Relaxed structures from a DFT study of an adlayer of atomic H on Co/Si-terminated CoSi2(110)

They can include metastable forms and reference structures, such as a clean host or a free molecule. Learned potentials proposed many of the starting structures, and made any amorphous part.

A slab (Co30HSi60), relaxed in rev-vdW-DF2 with the first 54 atoms held:
91
Lattice="11.3475 0 0 -3.7825 10.6985 0 0 0 22.5" pbc="T T F"
Co 0 0 6
Si 6.935 0.446 6
Si 9.456 1.337 6
Co 5.043 1.783 6
Si 0.63 2.229 6
Si 3.152 3.12 6
Co -1.261 3.566 6
Si 5.674 4.012 6
Si 8.195 4.904 6
Co 3.783 5.349 6
Si -0.63 5.795 6
Si 1.891 6.687 6
Co -2.522 7.132 6
Si 4.413 7.578 6
Si 6.935 8.47 6
Co 2.522 8.915 6
Si -1.891 9.361 6
Si 0.63 10.253 6
Si 1.261 0.446 7.891
Co 8.195 0.892 7.891
Si 3.783 1.337 7.891
Si 6.304 2.229 7.891
Co 1.891 2.675 7.891
Si 8.826 3.12 7.891
Si 0 4.012 7.891
Co 6.935 4.458 7.891
Si 2.522 4.904 7.891
Si 5.043 5.795 7.891
Co 0.63 6.241 7.891
Si 7.565 6.687 7.891
Si -1.261 7.578 7.891
Co 5.674 8.024 7.891
Si 1.261 8.47 7.891
Si 3.782 9.361 7.891
Co -0.63 9.807 7.891
Si 6.304 10.253 7.891
Co 0 0 9.783
Si 6.935 0.446 9.783
Si 9.456 1.337 9.783
Co 5.043 1.783 9.783
Si 0.63 2.229 9.783
Si 3.152 3.12 9.783
Co -1.261 3.566 9.783
Si 5.674 4.012 9.783
Si 8.195 4.904 9.783
Co 3.783 5.349 9.783
Si -0.63 5.795 9.783
Si 1.891 6.687 9.783
Co -2.522 7.132 9.783
Si 4.413 7.578 9.783
Si 6.935 8.47 9.783
Co 2.522 8.915 9.783
Si -1.891 9.361 9.783
Si 0.63 10.253 9.783
Co 1.882 2.665 11.615
Co 0.643 6.259 11.639
Co -0.639 9.808 11.611
Si 1.248 0.437 11.706
Co 8.193 0.882 11.665
Si 3.783 1.341 11.685
Si 6.291 2.218 11.694
Si 8.839 3.113 11.693
Si -0.007 4.017 11.699
Co 6.94 4.456 11.671
Si 2.522 4.878 11.658
Si 5.03 5.786 11.69
Si 7.569 6.691 11.69
Si -1.269 7.58 11.703
Co 5.651 8.026 11.706
Si 1.249 8.474 11.669
Si 3.739 9.359 11.71
Si 6.314 10.257 11.693
Si 6.886 0.406 13.5
Si 9.477 1.33 13.523
Si 5.603 3.994 13.487
Si 8.246 4.918 13.507
Co 3.74 5.329 13.542
Si 4.285 7.546 13.487
Si 7.003 8.493 13.494
Co 0.007 0.005 13.574
Co 5.021 1.773 13.566
Si 0.685 2.245 13.554
Si 3.097 3.09 13.56
Co -1.255 3.553 13.567
Si -0.579 5.789 13.561
Si 1.824 6.595 13.607
Co -2.508 7.133 13.568
Co 2.398 8.918 13.602
Si -1.834 9.39 13.577
Si 0.516 10.284 13.553
H 1.507 7.928 14.565

A slab (Co30HSi60), relaxed in rev-vdW-DF2 with the first 54 atoms held:
91
Lattice="11.3475 0 0 -3.7825 10.6985 0 0 0 22.5" pbc="T T F"
Co 0 0 6
Si 6.935 0.446 6
Si 9.456 1.337 6
Co 5.043 1.783 6
Si 0.63 2.229 6
Si 3.152 3.12 6
Co -1.261 3.566 6
Si 5.674 4.012 6
Si 8.195 4.904 6
Co 3.783 5.349 6
Si -0.63 5.795 6
Si 1.891 6.687 6
Co -2.522 7.132 6
Si 4.413 7.578 6
Si 6.935 8.47 6
Co 2.522 8.915 6
Si -1.891 9.361 6
Si 0.63 10.253 6
Si 1.261 0.446 7.891
Co 8.195 0.892 7.891
Si 3.783 1.337 7.891
Si 6.304 2.229 7.891
Co 1.891 2.675 7.891
Si 8.826 3.12 7.891
Si 0 4.012 7.891
Co 6.935 4.458 7.891
Si 2.522 4.904 7.891
Si 5.043 5.795 7.891
Co 0.63 6.241 7.891
Si 7.565 6.687 7.891
Si -1.261 7.578 7.891
Co 5.674 8.024 7.891
Si 1.261 8.47 7.891
Si 3.782 9.361 7.891
Co -0.63 9.807 7.891
Si 6.304 10.253 7.891
Co 0 0 9.783
Si 6.935 0.446 9.783
Si 9.456 1.337 9.783
Co 5.043 1.783 9.783
Si 0.63 2.229 9.783
Si 3.152 3.12 9.783
Co -1.261 3.566 9.783
Si 5.674 4.012 9.783
Si 8.195 4.904 9.783
Co 3.783 5.349 9.783
Si -0.63 5.795 9.783
Si 1.891 6.687 9.783
Co -2.522 7.132 9.783
Si 4.413 7.578 9.783
Si 6.935 8.47 9.783
Co 2.522 8.915 9.783
Si -1.891 9.361 9.783
Si 0.63 10.253 9.783
Co 6.93 4.465 11.624
Co 0.636 6.253 11.636
Co 5.674 8.017 11.617
Co -0.613 9.801 11.627
Si 1.275 0.441 11.673
Co 8.204 0.894 11.699
Si 3.791 1.333 11.692
Si 6.295 2.244 11.686
Co 1.886 2.675 11.667
Si 8.823 3.128 11.705
Si 0.005 4.025 11.671
Si 2.531 4.913 11.695
Si 5.032 5.792 11.704
Si 7.575 6.693 11.705
Si -1.274 7.576 11.696
Si 1.281 8.476 11.698
Si 3.786 9.346 11.686
Si 6.311 10.242 11.709
Si 6.855 0.415 13.446
Si 3.168 3.141 13.512
Co -1.234 3.635 13.519
Si 5.708 4.024 13.544
Si 8.168 4.902 13.544
Si -0.618 5.84 13.537
Si 1.884 6.671 13.533
Si -1.829 9.35 13.542
Co -3.71 10.652 13.523
Si 9.506 1.349 13.58
Co 5.033 1.79 13.564
Si 0.581 2.208 13.551
Co 3.785 5.36 13.577
Co -2.522 7.144 13.58
Si 4.46 7.606 13.551
Si 6.891 8.446 13.554
Co 2.529 8.899 13.568
Si 0.612 10.238 13.559
H 8.843 1.103 14.932

A slab (Co30H3Si60), relaxed in rev-vdW-DF2 with the first 54 atoms held:
93
Lattice="11.3475 0 0 -3.7825 10.6985 0 0 0 22.5" pbc="T T F"
Co 0 0 6
Si 6.935 0.446 6
Si 9.456 1.337 6
Co 5.043 1.783 6
Si 0.63 2.229 6
Si 3.152 3.12 6
Co -1.261 3.566 6
Si 5.674 4.012 6
Si 8.195 4.904 6
Co 3.783 5.349 6
Si -0.63 5.795 6
Si 1.891 6.687 6
Co -2.522 7.132 6
Si 4.413 7.578 6
Si 6.935 8.47 6
Co 2.522 8.915 6
Si -1.891 9.361 6
Si 0.63 10.253 6
Si 1.261 0.446 7.891
Co 8.195 0.892 7.891
Si 3.783 1.337 7.891
Si 6.304 2.229 7.891
Co 1.891 2.675 7.891
Si 8.826 3.12 7.891
Si 0 4.012 7.891
Co 6.935 4.458 7.891
Si 2.522 4.904 7.891
Si 5.043 5.795 7.891
Co 0.63 6.241 7.891
Si 7.565 6.687 7.891
Si -1.261 7.578 7.891
Co 5.674 8.024 7.891
Si 1.261 8.47 7.891
Si 3.782 9.361 7.891
Co -0.63 9.807 7.891
Si 6.304 10.253 7.891
Co 0 0 9.783
Si 6.935 0.446 9.783
Si 9.456 1.337 9.783
Co 5.043 1.783 9.783
Si 0.63 2.229 9.783
Si 3.152 3.12 9.783
Co -1.261 3.566 9.783
Si 5.674 4.012 9.783
Si 8.195 4.904 9.783
Co 3.783 5.349 9.783
Si -0.63 5.795 9.783
Si 1.891 6.687 9.783
Co -2.522 7.132 9.783
Si 4.413 7.578 9.783
Si 6.935 8.47 9.783
Co 2.522 8.915 9.783
Si -1.891 9.361 9.783
Si 0.63 10.253 9.783
Co 1.888 2.677 11.617
Co 0.594 6.233 11.64
Si 1.25 0.449 11.69
Co 8.166 0.878 11.66
Si 3.783 1.368 11.662
Si 6.28 2.231 11.706
Si 8.835 3.103 11.689
Si -0.009 3.983 11.677
Co 6.95 4.463 11.676
Si 2.521 4.911 11.681
Si 5.035 5.786 11.689
Si 7.593 6.698 11.709
Si -1.268 7.589 11.678
Co 5.676 8.025 11.665
Si 1.275 8.441 11.665
Si 3.753 9.346 11.712
Co -0.589 9.825 11.684
Si 6.307 10.267 11.689
Si 6.905 0.429 13.543
Si 9.445 1.337 13.53
Si 3.077 3.14 13.54
Si 5.642 3.977 13.504
Si 8.257 4.923 13.512
Si 4.359 7.58 13.493
Si 6.989 8.467 13.493
Si -1.875 9.437 13.542
Co -0.002 0.013 13.567
Co 4.969 1.778 13.597
Si 0.679 2.249 13.563
Co -1.249 3.558 13.551
Co 3.771 5.34 13.558
Si -0.536 5.747 13.611
Si 1.848 6.598 13.554
Co -2.448 7.193 13.609
Co 2.452 8.856 13.605
Si 0.587 10.241 13.579
H 4.153 0.792 14.643
H -1.132 6.98 14.572
H 1.176 9.128 14.642

A slab (Co30H3Si60), relaxed in rev-vdW-DF2 with the first 54 atoms held:
93
Lattice="11.3475 0 0 -3.7825 10.6985 0 0 0 22.5" pbc="T T F"
Co 0 0 6
Si 6.935 0.446 6
Si 9.456 1.337 6
Co 5.043 1.783 6
Si 0.63 2.229 6
Si 3.152 3.12 6
Co -1.261 3.566 6
Si 5.674 4.012 6
Si 8.195 4.904 6
Co 3.783 5.349 6
Si -0.63 5.795 6
Si 1.891 6.687 6
Co -2.522 7.132 6
Si 4.413 7.578 6
Si 6.935 8.47 6
Co 2.522 8.915 6
Si -1.891 9.361 6
Si 0.63 10.253 6
Si 1.261 0.446 7.891
Co 8.195 0.892 7.891
Si 3.783 1.337 7.891
Si 6.304 2.229 7.891
Co 1.891 2.675 7.891
Si 8.826 3.12 7.891
Si 0 4.012 7.891
Co 6.935 4.458 7.891
Si 2.522 4.904 7.891
Si 5.043 5.795 7.891
Co 0.63 6.241 7.891
Si 7.565 6.687 7.891
Si -1.261 7.578 7.891
Co 5.674 8.024 7.891
Si 1.261 8.47 7.891
Si 3.782 9.361 7.891
Co -0.63 9.807 7.891
Si 6.304 10.253 7.891
Co 0 0 9.783
Si 6.935 0.446 9.783
Si 9.456 1.337 9.783
Co 5.043 1.783 9.783
Si 0.63 2.229 9.783
Si 3.152 3.12 9.783
Co -1.261 3.566 9.783
Si 5.674 4.012 9.783
Si 8.195 4.904 9.783
Co 3.783 5.349 9.783
Si -0.63 5.795 9.783
Si 1.891 6.687 9.783
Co -2.522 7.132 9.783
Si 4.413 7.578 9.783
Si 6.935 8.47 9.783
Co 2.522 8.915 9.783
Si -1.891 9.361 9.783
Si 0.63 10.253 9.783
Si 6.295 2.243 11.645
Co 1.899 2.676 11.621
Co 0.648 6.243 11.623
Si 3.777 9.366 11.626
Co -0.615 9.815 11.616
Si 1.271 0.443 11.685
Co 8.169 0.889 11.729
Si 3.803 1.343 11.709
Si 8.864 3.128 11.706
Si 0.008 4.019 11.691
Co 6.954 4.472 11.687
Si 2.546 4.909 11.714
Si 5.038 5.793 11.654
Si 7.604 6.707 11.707
Si -1.245 7.588 11.684
Co 5.666 8.016 11.715
Si 1.273 8.474 11.703
Si 6.329 10.264 11.697
Si 5.639 3.989 13.444
Si 6.881 0.422 13.508
Si 9.522 1.362 13.511
Si 3.133 3.103 13.524
Si 8.28 4.937 13.509
Si 4.343 7.544 13.477
Si 7.011 8.5 13.502
Co 0.045 0.019 13.569
Co 5.083 1.821 13.604
Si 0.703 2.259 13.551
Co -1.21 3.584 13.581
Co 3.85 5.328 13.612
Si -0.547 5.831 13.563
Si 1.86 6.703 13.557
Co -2.467 7.162 13.572
Co 2.569 8.918 13.577
Si -1.793 9.404 13.575
Si 0.589 10.241 13.567
H 6.353 1.533 14.623
H 4.699 6.349 14.593
H 3.398 9.903 14.612

A slab (Co30H3Si60), relaxed in rev-vdW-DF2 with the first 54 atoms held:
93
Lattice="11.3475 0 0 -3.7825 10.6985 0 0 0 22.5" pbc="T T F"
Co 0 0 6
Si 6.935 0.446 6
Si 9.456 1.337 6
Co 5.043 1.783 6
Si 0.63 2.229 6
Si 3.152 3.12 6
Co -1.261 3.566 6
Si 5.674 4.012 6
Si 8.195 4.904 6
Co 3.783 5.349 6
Si -0.63 5.795 6
Si 1.891 6.687 6
Co -2.522 7.132 6
Si 4.413 7.578 6
Si 6.935 8.47 6
Co 2.522 8.915 6
Si -1.891 9.361 6
Si 0.63 10.253 6
Si 1.261 0.446 7.891
Co 8.195 0.892 7.891
Si 3.783 1.337 7.891
Si 6.304 2.229 7.891
Co 1.891 2.675 7.891
Si 8.826 3.12 7.891
Si 0 4.012 7.891
Co 6.935 4.458 7.891
Si 2.522 4.904 7.891
Si 5.043 5.795 7.891
Co 0.63 6.241 7.891
Si 7.565 6.687 7.891
Si -1.261 7.578 7.891
Co 5.674 8.024 7.891
Si 1.261 8.47 7.891
Si 3.782 9.361 7.891
Co -0.63 9.807 7.891
Si 6.304 10.253 7.891
Co 0 0 9.783
Si 6.935 0.446 9.783
Si 9.456 1.337 9.783
Co 5.043 1.783 9.783
Si 0.63 2.229 9.783
Si 3.152 3.12 9.783
Co -1.261 3.566 9.783
Si 5.674 4.012 9.783
Si 8.195 4.904 9.783
Co 3.783 5.349 9.783
Si -0.63 5.795 9.783
Si 1.891 6.687 9.783
Co -2.522 7.132 9.783
Si 4.413 7.578 9.783
Si 6.935 8.47 9.783
Co 2.522 8.915 9.783
Si -1.891 9.361 9.783
Si 0.63 10.253 9.783
Co 6.945 4.469 11.63
Co 0.637 6.259 11.646
Co 5.69 8.029 11.623
Co -0.6 9.822 11.638
Si 1.271 0.426 11.67
Co 8.184 0.877 11.725
Si 3.821 1.347 11.723
Si 6.303 2.255 11.653
Co 1.878 2.651 11.671
Si 8.842 3.127 11.698
Si -0.006 4.039 11.661
Si 2.536 4.904 11.696
Si 5.037 5.802 11.679
Si 7.595 6.703 11.719
Si -1.265 7.594 11.683
Si 1.299 8.491 11.723
Si 3.794 9.334 11.656
Si 6.346 10.254 11.717
Si 6.919 0.442 13.53
Si 9.527 1.346 13.523
Si 3.184 3.126 13.504
Si 5.704 4.085 13.53
Si 8.195 4.912 13.537
Si -0.623 5.817 13.531
Si 1.908 6.717 13.507
Si 4.496 7.565 13.544
Si 6.908 8.472 13.543
Co 5.113 1.851 13.604
Si 0.635 2.275 13.556
Co -1.232 3.585 13.553
Co 3.805 5.368 13.567
Co -2.494 7.162 13.581
Co 2.616 8.916 13.607
Si -1.758 9.335 13.568
Si 0.625 10.246 13.589
Co -3.664 10.67 13.615
H 0.998 0.984 14.565
H 6.392 1.559 14.627
H 3.427 9.938 14.632

A slab (Co30H3Si60), relaxed in rev-vdW-DF2 with the first 54 atoms held:
93
Lattice="11.3475 0 0 -3.7825 10.6985 0 0 0 22.5" pbc="T T F"
Co 0 0 6
Si 6.935 0.446 6
Si 9.456 1.337 6
Co 5.043 1.783 6
Si 0.63 2.229 6
Si 3.152 3.12 6
Co -1.261 3.566 6
Si 5.674 4.012 6
Si 8.195 4.904 6
Co 3.783 5.349 6
Si -0.63 5.795 6
Si 1.891 6.687 6
Co -2.522 7.132 6
Si 4.413 7.578 6
Si 6.935 8.47 6
Co 2.522 8.915 6
Si -1.891 9.361 6
Si 0.63 10.253 6
Si 1.261 0.446 7.891
Co 8.195 0.892 7.891
Si 3.783 1.337 7.891
Si 6.304 2.229 7.891
Co 1.891 2.675 7.891
Si 8.826 3.12 7.891
Si 0 4.012 7.891
Co 6.935 4.458 7.891
Si 2.522 4.904 7.891
Si 5.043 5.795 7.891
Co 0.63 6.241 7.891
Si 7.565 6.687 7.891
Si -1.261 7.578 7.891
Co 5.674 8.024 7.891
Si 1.261 8.47 7.891
Si 3.782 9.361 7.891
Co -0.63 9.807 7.891
Si 6.304 10.253 7.891
Co 0 0 9.783
Si 6.935 0.446 9.783
Si 9.456 1.337 9.783
Co 5.043 1.783 9.783
Si 0.63 2.229 9.783
Si 3.152 3.12 9.783
Co -1.261 3.566 9.783
Si 5.674 4.012 9.783
Si 8.195 4.904 9.783
Co 3.783 5.349 9.783
Si -0.63 5.795 9.783
Si 1.891 6.687 9.783
Co -2.522 7.132 9.783
Si 4.413 7.578 9.783
Si 6.935 8.47 9.783
Co 2.522 8.915 9.783
Si -1.891 9.361 9.783
Si 0.63 10.253 9.783
Si 1.264 0.461 11.642
Co 1.879 2.659 11.645
Co 0.661 6.262 11.641
Co -0.64 9.788 11.634
Co 8.206 0.879 11.681
Si 3.795 1.334 11.698
Si 6.3 2.228 11.691
Si 8.834 3.121 11.687
Si -0.008 4.037 11.655
Co 6.936 4.468 11.652
Si 2.541 4.879 11.671
Si 5.036 5.799 11.688
Si 7.596 6.697 11.706
Si -1.253 7.571 11.668
Co 5.678 8.034 11.724
Si 1.267 8.477 11.683
Si 3.754 9.355 11.706
Si 6.339 10.261 11.705
Si 6.886 0.405 13.496
Si 9.543 1.345 13.498
Co -1.242 3.569 13.543
Si 5.65 4.019 13.509
Si 8.244 4.94 13.482
Si 4.311 7.562 13.5
Si 7.062 8.531 13.485
Co 0.125 0.02 13.579
Co 5.042 1.796 13.571
Si 0.678 2.322 13.595
Si 3.107 3.121 13.558
Co 3.768 5.345 13.552
Si -0.531 5.742 13.555
Si 1.837 6.592 13.612
Co -2.401 7.126 13.604
Co 2.414 8.921 13.61
Si -1.791 9.399 13.591
Si 0.53 10.305 13.571
H 0.998 0.994 14.565
H 1.521 7.926 14.569
H -1.493 8.089 14.578

A slab (Co30H6Si60), relaxed in rev-vdW-DF2 with the first 54 atoms held:
96
Lattice="11.3475 0 0 -3.7825 10.6985 0 0 0 22.5" pbc="T T F"
Co 0 0 6
Si 6.935 0.446 6
Si 9.456 1.337 6
Co 5.043 1.783 6
Si 0.63 2.229 6
Si 3.152 3.12 6
Co -1.261 3.566 6
Si 5.674 4.012 6
Si 8.195 4.904 6
Co 3.783 5.349 6
Si -0.63 5.795 6
Si 1.891 6.687 6
Co -2.522 7.132 6
Si 4.413 7.578 6
Si 6.935 8.47 6
Co 2.522 8.915 6
Si -1.891 9.361 6
Si 0.63 10.253 6
Si 1.261 0.446 7.891
Co 8.195 0.892 7.891
Si 3.783 1.337 7.891
Si 6.304 2.229 7.891
Co 1.891 2.675 7.891
Si 8.826 3.12 7.891
Si 0 4.012 7.891
Co 6.935 4.458 7.891
Si 2.522 4.904 7.891
Si 5.043 5.795 7.891
Co 0.63 6.241 7.891
Si 7.565 6.687 7.891
Si -1.261 7.578 7.891
Co 5.674 8.024 7.891
Si 1.261 8.47 7.891
Si 3.782 9.361 7.891
Co -0.63 9.807 7.891
Si 6.304 10.253 7.891
Co 0 0 9.783
Si 6.935 0.446 9.783
Si 9.456 1.337 9.783
Co 5.043 1.783 9.783
Si 0.63 2.229 9.783
Si 3.152 3.12 9.783
Co -1.261 3.566 9.783
Si 5.674 4.012 9.783
Si 8.195 4.904 9.783
Co 3.783 5.349 9.783
Si -0.63 5.795 9.783
Si 1.891 6.687 9.783
Co -2.522 7.132 9.783
Si 4.413 7.578 9.783
Si 6.935 8.47 9.783
Co 2.522 8.915 9.783
Si -1.891 9.361 9.783
Si 0.63 10.253 9.783
Co 1.89 2.688 11.629
Co 0.629 6.255 11.629
Co -0.631 9.821 11.629
Si 1.255 0.458 11.706
Co 8.184 0.892 11.723
Si 3.785 1.327 11.653
Si 6.281 2.241 11.652
Si 8.851 3.126 11.705
Si -0.006 4.024 11.707
Co 6.923 4.458 11.723
Si 2.524 4.894 11.653
Si 5.021 5.807 11.652
Si 7.59 6.692 11.705
Si -1.267 7.59 11.707
Co 5.662 8.024 11.723
Si 1.264 8.46 11.653
Si 3.76 9.374 11.652
Si 6.329 10.258 11.705
Si 6.821 0.377 13.447
Si 5.561 3.943 13.447
Si 4.3 7.51 13.447
Si 9.528 1.362 13.503
Si 3.088 3.106 13.546
Si 8.267 4.928 13.503
Si 1.828 6.672 13.546
Si 7.006 8.494 13.503
Si 0.567 10.238 13.547
Co 0.036 0.008 13.587
Co 4.998 1.762 13.598
Si 0.718 2.245 13.586
Co -1.225 3.574 13.587
Co 3.737 5.328 13.598
Si -0.543 5.811 13.586
Co -2.486 7.14 13.587
Co 2.477 8.894 13.598
Si -1.804 9.377 13.586
H 5.802 2.764 14.633
H 4.541 6.33 14.633
H 3.279 9.896 14.633
H 4.228 0.823 14.666
H 2.968 4.389 14.666
H 1.707 7.955 14.666

A slab (Co30H6Si60), relaxed in rev-vdW-DF2 with the first 54 atoms held:
96
Lattice="11.3475 0 0 -3.7825 10.6985 0 0 0 22.5" pbc="T T F"
Co 0 0 6
Si 6.935 0.446 6
Si 9.456 1.337 6
Co 5.043 1.783 6
Si 0.63 2.229 6
Si 3.152 3.12 6
Co -1.261 3.566 6
Si 5.674 4.012 6
Si 8.195 4.904 6
Co 3.783 5.349 6
Si -0.63 5.795 6
Si 1.891 6.687 6
Co -2.522 7.132 6
Si 4.413 7.578 6
Si 6.935 8.47 6
Co 2.522 8.915 6
Si -1.891 9.361 6
Si 0.63 10.253 6
Si 1.261 0.446 7.891
Co 8.195 0.892 7.891
Si 3.783 1.337 7.891
Si 6.304 2.229 7.891
Co 1.891 2.675 7.891
Si 8.826 3.12 7.891
Si 0 4.012 7.891
Co 6.935 4.458 7.891
Si 2.522 4.904 7.891
Si 5.043 5.795 7.891
Co 0.63 6.241 7.891
Si 7.565 6.687 7.891
Si -1.261 7.578 7.891
Co 5.674 8.024 7.891
Si 1.261 8.47 7.891
Si 3.782 9.361 7.891
Co -0.63 9.807 7.891
Si 6.304 10.253 7.891
Co 0 0 9.783
Si 6.935 0.446 9.783
Si 9.456 1.337 9.783
Co 5.043 1.783 9.783
Si 0.63 2.229 9.783
Si 3.152 3.12 9.783
Co -1.261 3.566 9.783
Si 5.674 4.012 9.783
Si 8.195 4.904 9.783
Co 3.783 5.349 9.783
Si -0.63 5.795 9.783
Si 1.891 6.687 9.783
Co -2.522 7.132 9.783
Si 4.413 7.578 9.783
Si 6.935 8.47 9.783
Co 2.522 8.915 9.783
Si -1.891 9.361 9.783
Si 0.63 10.253 9.783
Co 8.19 0.885 11.597
Co 1.897 2.681 11.598
Si 5.046 5.79 11.639
Si 1.258 8.475 11.639
Si 1.239 0.473 11.707
Si 3.793 1.365 11.672
Si 6.293 2.201 11.672
Si 8.847 3.093 11.708
Si -0.005 3.976 11.709
Co 6.923 4.44 11.722
Si 2.543 4.897 11.678
Co 0.63 6.224 11.681
Si 7.575 6.689 11.696
Si -1.27 7.575 11.696
Co 5.674 8.04 11.682
Si 3.762 9.367 11.678
Co -0.619 9.825 11.723
Si 6.308 10.288 11.708
Si 6.972 0.464 13.529
Si 3.115 3.102 13.529
Si 5.611 3.986 13.514
Si 8.256 4.875 13.522
Si -0.648 5.746 13.54
Si 1.929 6.675 13.487
Si 4.373 7.589 13.487
Si 6.954 8.518 13.538
Si -1.953 9.389 13.522
Si 0.697 10.28 13.512
Co 11.307 0.096 13.589
Si 9.278 1.274 13.618
Co 5.043 1.783 13.607
Si 0.808 2.292 13.617
Co -1.222 3.469 13.589
Co 3.796 5.36 13.594
Co -2.521 7.132 13.574
Co 2.508 8.904 13.594
H 5.018 5.09 14.646
H 1.285 9.177 14.645
H 4.26 0.789 14.662
H 5.83 2.78 14.661
H 2.557 5.632 14.653
H 3.746 8.63 14.654

A slab (Co30H6Si60), relaxed in rev-vdW-DF2 with the first 54 atoms held:
96
Lattice="11.3475 0 0 -3.7825 10.6985 0 0 0 22.5" pbc="T T F"
Co 0 0 6
Si 6.935 0.446 6
Si 9.456 1.337 6
Co 5.043 1.783 6
Si 0.63 2.229 6
Si 3.152 3.12 6
Co -1.261 3.566 6
Si 5.674 4.012 6
Si 8.195 4.904 6
Co 3.783 5.349 6
Si -0.63 5.795 6
Si 1.891 6.687 6
Co -2.522 7.132 6
Si 4.413 7.578 6
Si 6.935 8.47 6
Co 2.522 8.915 6
Si -1.891 9.361 6
Si 0.63 10.253 6
Si 1.261 0.446 7.891
Co 8.195 0.892 7.891
Si 3.783 1.337 7.891
Si 6.304 2.229 7.891
Co 1.891 2.675 7.891
Si 8.826 3.12 7.891
Si 0 4.012 7.891
Co 6.935 4.458 7.891
Si 2.522 4.904 7.891
Si 5.043 5.795 7.891
Co 0.63 6.241 7.891
Si 7.565 6.687 7.891
Si -1.261 7.578 7.891
Co 5.674 8.024 7.891
Si 1.261 8.47 7.891
Si 3.782 9.361 7.891
Co -0.63 9.807 7.891
Si 6.304 10.253 7.891
Co 0 0 9.783
Si 6.935 0.446 9.783
Si 9.456 1.337 9.783
Co 5.043 1.783 9.783
Si 0.63 2.229 9.783
Si 3.152 3.12 9.783
Co -1.261 3.566 9.783
Si 5.674 4.012 9.783
Si 8.195 4.904 9.783
Co 3.783 5.349 9.783
Si -0.63 5.795 9.783
Si 1.891 6.687 9.783
Co -2.522 7.132 9.783
Si 4.413 7.578 9.783
Si 6.935 8.47 9.783
Co 2.522 8.915 9.783
Si -1.891 9.361 9.783
Si 0.63 10.253 9.783
Si 6.306 2.249 11.64
Co 6.935 4.454 11.628
Co 5.665 8.007 11.643
Si 1.245 0.437 11.7
Co 8.213 0.895 11.667
Si 3.801 1.325 11.659
Co 1.879 2.68 11.743
Si 8.826 3.118 11.68
Si -0.048 4.015 11.717
Si 2.544 4.886 11.659
Si 5.026 5.8 11.664
Co 0.641 6.24 11.703
Si 7.578 6.689 11.703
Si -1.282 7.574 11.708
Si 1.28 8.474 11.682
Si 3.769 9.376 11.657
Co -0.626 9.802 11.667
Si 6.32 10.219 11.673
Si 6.965 0.42 13.545
Co 5.128 1.806 13.546
Si 0.509 2.2 13.498
Si 3.27 3.149 13.477
Si -0.685 5.762 13.5
Si 1.957 6.72 13.477
Si 4.452 7.569 13.534
Si -1.921 9.367 13.509
Si 0.664 10.346 13.502
Si 9.39 1.257 13.616
Co 9.954 3.58 13.62
Si 5.736 4.05 13.558
Si 8.064 4.961 13.581
Co 3.811 5.357 13.613
Co 8.802 7.142 13.595
Si 6.868 8.452 13.577
Co 2.558 8.905 13.601
Co 7.525 10.68 13.567
H 9.065 2.586 14.579
H 5.941 2.735 14.611
H 3.026 4.364 14.649
H 1.745 7.907 14.648
H 4.572 6.317 14.68
H 3.344 9.848 14.661

A slab (Co30H6Si60), relaxed in rev-vdW-DF2 with the first 54 atoms held:
96
Lattice="11.3475 0 0 -3.7825 10.6985 0 0 0 22.5" pbc="T T F"
Co 0 0 6
Si 6.935 0.446 6
Si 9.456 1.337 6
Co 5.043 1.783 6
Si 0.63 2.229 6
Si 3.152 3.12 6
Co -1.261 3.566 6
Si 5.674 4.012 6
Si 8.195 4.904 6
Co 3.783 5.349 6
Si -0.63 5.795 6
Si 1.891 6.687 6
Co -2.522 7.132 6
Si 4.413 7.578 6
Si 6.935 8.47 6
Co 2.522 8.915 6
Si -1.891 9.361 6
Si 0.63 10.253 6
Si 1.261 0.446 7.891
Co 8.195 0.892 7.891
Si 3.783 1.337 7.891
Si 6.304 2.229 7.891
Co 1.891 2.675 7.891
Si 8.826 3.12 7.891
Si 0 4.012 7.891
Co 6.935 4.458 7.891
Si 2.522 4.904 7.891
Si 5.043 5.795 7.891
Co 0.63 6.241 7.891
Si 7.565 6.687 7.891
Si -1.261 7.578 7.891
Co 5.674 8.024 7.891
Si 1.261 8.47 7.891
Si 3.782 9.361 7.891
Co -0.63 9.807 7.891
Si 6.304 10.253 7.891
Co 0 0 9.783
Si 6.935 0.446 9.783
Si 9.456 1.337 9.783
Co 5.043 1.783 9.783
Si 0.63 2.229 9.783
Si 3.152 3.12 9.783
Co -1.261 3.566 9.783
Si 5.674 4.012 9.783
Si 8.195 4.904 9.783
Co 3.783 5.349 9.783
Si -0.63 5.795 9.783
Si 1.891 6.687 9.783
Co -2.522 7.132 9.783
Si 4.413 7.578 9.783
Si 6.935 8.47 9.783
Co 2.522 8.915 9.783
Si -1.891 9.361 9.783
Si 0.63 10.253 9.783
Si 3.784 1.325 11.636
Co 1.893 2.688 11.635
Co -0.628 9.819 11.636
Si 1.253 0.447 11.697
Co 8.192 0.899 11.716
Si 6.282 2.247 11.654
Si 8.866 3.129 11.714
Si 0 4.022 11.677
Co 6.953 4.463 11.708
Si 2.531 4.896 11.663
Si 5.027 5.777 11.685
Co 0.615 6.237 11.663
Si 7.585 6.694 11.705
Si -1.279 7.606 11.677
Co 5.654 8.012 11.7
Si 1.273 8.453 11.661
Si 3.76 9.385 11.659
Si 6.326 10.249 11.702
Si 6.832 0.434 13.48
Si 9.539 1.387 13.484
Co 4.963 1.759 13.543
Si 5.615 3.915 13.495
Si 8.294 4.922 13.507
Si 4.338 7.531 13.475
Si 6.981 8.48 13.501
Si 0.581 10.225 13.54
Si 0.753 2.183 13.574
Si 3.111 3.118 13.552
Co -1.129 3.57 13.612
Co 3.729 5.35 13.607
Si -0.562 5.886 13.622
Si 1.84 6.711 13.551
Co -2.485 7.146 13.574
Co 2.498 8.914 13.608
Si -1.816 9.368 13.58
Co -3.749 10.692 13.586
H 4.166 0.826 14.617
H -0.236 4.55 14.578
H 4.546 6.348 14.65
H 3.295 9.906 14.637
H 2.927 4.39 14.653
H 1.746 7.987 14.692
